Relaxed structures from a DFT study of the reaction Ga (adatom) + Si (top layer) → Ga (top layer) + Si (adatom) (an adatom's exchange into the top layer) on clean Si(001)-2×1, strained by +1.5% in its plane

They can include metastable forms and reference structures, such as a clean host or a free molecule. Learned potentials proposed many of the starting structures, and made any amorphous part.

A slab (GaH32Si112, net moment 1 μB), relaxed in r2SCAN+rVV10 with the first 64 atoms held:
145
Lattice="15.6054 0 0 0 15.6054 0 0 0 22.5" pbc="T T F"
H 1.951 0.807 6
H 5.852 0.807 6
H 9.753 0.807 6
H 13.655 0.807 6
H 1.951 3.094 6
H 5.852 3.094 6
H 9.753 3.094 6
H 13.655 3.094 6
H 1.951 4.708 6
H 5.852 4.708 6
H 9.753 4.708 6
H 13.655 4.708 6
H 1.951 6.996 6
H 5.852 6.996 6
H 9.753 6.996 6
H 13.655 6.996 6
H 1.951 8.61 6
H 5.852 8.61 6
H 9.753 8.61 6
H 13.655 8.61 6
H 1.951 10.897 6
H 5.852 10.897 6
H 9.753 10.897 6
H 13.655 10.897 6
H 1.951 12.511 6
H 5.852 12.511 6
H 9.753 12.511 6
H 13.655 12.511 6
H 1.951 14.798 6
H 5.852 14.798 6
H 9.753 14.798 6
H 13.655 14.798 6
Si 1.951 1.951 6.955
Si 5.852 1.951 6.955
Si 9.753 1.951 6.955
Si 13.655 1.951 6.955
Si 1.951 5.852 6.955
Si 5.852 5.852 6.955
Si 9.753 5.852 6.955
Si 13.655 5.852 6.955
Si 1.951 9.753 6.955
Si 5.852 9.753 6.955
Si 9.753 9.753 6.955
Si 13.655 9.753 6.955
Si 1.951 13.655 6.955
Si 5.852 13.655 6.955
Si 9.753 13.655 6.955
Si 13.655 13.655 6.955
Si 0 1.951 8.3
Si 3.901 1.951 8.3
Si 7.803 1.951 8.3
Si 11.704 1.951 8.3
Si 0 5.852 8.3
Si 3.901 5.852 8.3
Si 7.803 5.852 8.3
Si 11.704 5.852 8.3
Si 0 9.753 8.3
Si 3.901 9.753 8.3
Si 7.803 9.753 8.3
Si 11.704 9.753 8.3
Si 0 13.655 8.3
Si 3.901 13.655 8.3
Si 7.803 13.655 8.3
Si 11.704 13.655 8.3
Si 3.967 0.002 9.639
Si 11.761 0.003 9.647
Si 3.917 3.899 9.642
Si 7.738 3.897 9.637
Si 11.717 3.898 9.64
Si 15.55 3.896 9.629
Si 3.959 7.804 9.636
Si 7.77 7.808 9.634
Si 11.748 7.802 9.642
Si 15.59 7.806 9.639
Si 3.925 11.704 9.644
Si 11.722 11.702 9.646
Si 15.546 11.705 9.638
Si 7.796 0.004 9.652
Si 15.587 0.002 9.65
Si 7.76 11.699 9.654
Si 1.987 0.002 10.88
Si 9.79 0.016 10.908
Si 1.917 3.899 10.877
Si 9.719 3.879 10.876
Si 1.98 7.804 10.879
Si 9.754 7.803 10.876
Si 1.923 11.708 10.876
Si 9.744 11.692 10.915
Si 5.882 0.009 11.09
Si 13.676 0.007 11.099
Si 5.821 3.897 11.085
Si 13.639 3.883 11.065
Si 5.868 7.805 11.084
Si 13.678 7.809 11.072
Si 5.833 11.706 11.092
Si 13.63 11.711 11.086
Si 9.638 5.842 12.127
Si 1.953 1.952 12.19
Si 9.762 1.962 12.232
Si 1.944 5.851 12.181
Si 9.744 9.723 12.221
Si 1.954 9.758 12.183
Si 1.953 13.656 12.187
Si 9.766 13.658 12.198
Si 13.689 5.84 12.428
Si 5.865 1.956 12.493
Si 13.649 1.962 12.505
Si 5.838 5.851 12.47
Si 5.851 9.753 12.486
Si 13.677 9.755 12.478
Si 5.855 13.663 12.483
Si 13.657 13.658 12.493
Si 11.552 5.834 13.484
Si 3.792 1.853 13.717
Si 0.118 2.055 13.717
Si 0.115 5.745 13.714
Si 7.885 5.738 13.692
Si 3.779 5.949 13.705
Si 3.784 9.654 13.712
Si 11.62 9.713 13.72
Si 7.918 9.811 13.715
Si 0.128 9.866 13.715
Si 0.122 13.553 13.715
Si 7.925 13.595 13.702
Si 3.788 13.76 13.714
Si 11.595 13.779 13.727
Si 11.585 1.902 13.752
Si 7.92 2.095 13.75
Si 0.997 0.003 14.443
Si 8.797 0.047 14.44
Si 2.904 3.9 14.446
Si 0.99 7.803 14.433
Si 2.902 11.708 14.439
Si 10.694 11.742 14.453
Si 10.777 3.936 14.686
Si 8.508 7.758 14.705
Si 10.886 7.718 14.785
Si 8.474 11.711 15.047
Si 3.226 0.004 15.124
Si 11.021 0.025 15.112
Si 0.671 3.901 15.133
Si 3.215 7.8 15.111
Si 0.674 11.709 15.141
Si 8.394 3.953 15.203
Ga 11.354 5.774 16.289

A slab (GaH32Si112, net moment 1 μB), relaxed in r2SCAN+rVV10 with the first 64 atoms held:
145
Lattice="15.6054 0 0 0 15.6054 0 0 0 22.5" pbc="T T F"
H 1.951 0.807 6
H 5.852 0.807 6
H 9.753 0.807 6
H 13.655 0.807 6
H 1.951 3.094 6
H 5.852 3.094 6
H 9.753 3.094 6
H 13.655 3.094 6
H 1.951 4.708 6
H 5.852 4.708 6
H 9.753 4.708 6
H 13.655 4.708 6
H 1.951 6.996 6
H 5.852 6.996 6
H 9.753 6.996 6
H 13.655 6.996 6
H 1.951 8.61 6
H 5.852 8.61 6
H 9.753 8.61 6
H 13.655 8.61 6
H 1.951 10.897 6
H 5.852 10.897 6
H 9.753 10.897 6
H 13.655 10.897 6
H 1.951 12.511 6
H 5.852 12.511 6
H 9.753 12.511 6
H 13.655 12.511 6
H 1.951 14.798 6
H 5.852 14.798 6
H 9.753 14.798 6
H 13.655 14.798 6
Si 1.951 1.951 6.955
Si 5.852 1.951 6.955
Si 9.753 1.951 6.955
Si 13.655 1.951 6.955
Si 1.951 5.852 6.955
Si 5.852 5.852 6.955
Si 9.753 5.852 6.955
Si 13.655 5.852 6.955
Si 1.951 9.753 6.955
Si 5.852 9.753 6.955
Si 9.753 9.753 6.955
Si 13.655 9.753 6.955
Si 1.951 13.655 6.955
Si 5.852 13.655 6.955
Si 9.753 13.655 6.955
Si 13.655 13.655 6.955
Si 0 1.951 8.3
Si 3.901 1.951 8.3
Si 7.803 1.951 8.3
Si 11.704 1.951 8.3
Si 0 5.852 8.3
Si 3.901 5.852 8.3
Si 7.803 5.852 8.3
Si 11.704 5.852 8.3
Si 0 9.753 8.3
Si 3.901 9.753 8.3
Si 7.803 9.753 8.3
Si 11.704 9.753 8.3
Si 0 13.655 8.3
Si 3.901 13.655 8.3
Si 7.803 13.655 8.3
Si 11.704 13.655 8.3
Si 3.967 0.002 9.643
Si 15.586 0 9.646
Si 3.909 3.891 9.626
Si 7.762 3.903 9.643
Si 11.732 3.897 9.641
Si 15.559 3.894 9.624
Si 3.941 7.815 9.614
Si 7.787 7.805 9.642
Si 11.753 7.805 9.648
Si 15.586 7.806 9.64
Si 3.926 11.703 9.65
Si 15.55 11.709 9.629
Si 7.788 0.002 9.652
Si 11.746 0.007 9.66
Si 7.751 11.697 9.655
Si 11.705 11.696 9.66
Si 1.984 0 10.878
Si 9.763 0.012 10.929
Si 1.923 3.9 10.876
Si 9.748 3.891 10.9
Si 1.978 7.808 10.872
Si 9.774 7.8 10.91
Si 1.92 11.709 10.876
Si 9.714 11.66 10.941
Si 5.816 3.879 11.044
Si 5.845 7.84 11.031
Si 5.884 0.005 11.099
Si 13.678 0 11.094
Si 13.658 3.881 11.059
Si 13.68 7.81 11.081
Si 5.834 11.699 11.104
Si 13.641 11.718 11.068
Si 1.954 1.951 12.186
Si 9.843 5.838 12.193
Si 1.973 5.856 12.174
Si 1.951 9.758 12.18
Si 9.737 13.643 12.212
Si 1.95 13.656 12.187
Si 9.753 1.976 12.256
Si 5.782 5.865 12.336
Si 9.705 9.703 12.29
Si 13.736 5.828 12.426
Si 5.85 1.965 12.497
Si 13.666 1.951 12.489
Si 5.849 9.743 12.502
Si 13.688 9.781 12.457
Si 5.851 13.657 12.496
Si 13.655 13.652 12.489
Si 7.842 5.888 13.449
Si 3.784 1.847 13.714
Si 11.603 1.876 13.727
Si 0.127 2.06 13.717
Si 0.153 5.743 13.697
Si 11.725 5.773 13.664
Si 3.81 5.958 13.694
Si 3.778 9.648 13.706
Si 11.663 9.797 13.721
Si 0.128 9.866 13.711
Si 0.119 13.553 13.717
Si 7.908 13.552 13.738
Si 3.781 13.758 13.718
Si 11.586 13.757 13.723
Si 7.891 2.079 13.786
Si 7.871 9.712 13.823
Si 0.999 0.003 14.441
Si 2.926 3.909 14.43
Si 1.011 7.805 14.424
Si 2.903 11.702 14.441
Si 10.648 11.748 14.432
Si 8.799 0.008 14.467
Ga 10.794 7.752 14.575
Si 10.987 3.878 14.769
Si 8.623 4.084 14.909
Si 8.422 7.659 14.982
Si 3.227 0.002 15.134
Si 11.024 0.009 15.074
Si 0.698 3.909 15.133
Si 3.241 7.796 15.118
Si 0.675 11.707 15.138
Si 8.439 11.67 15.116
Si 7.211 5.764 15.792
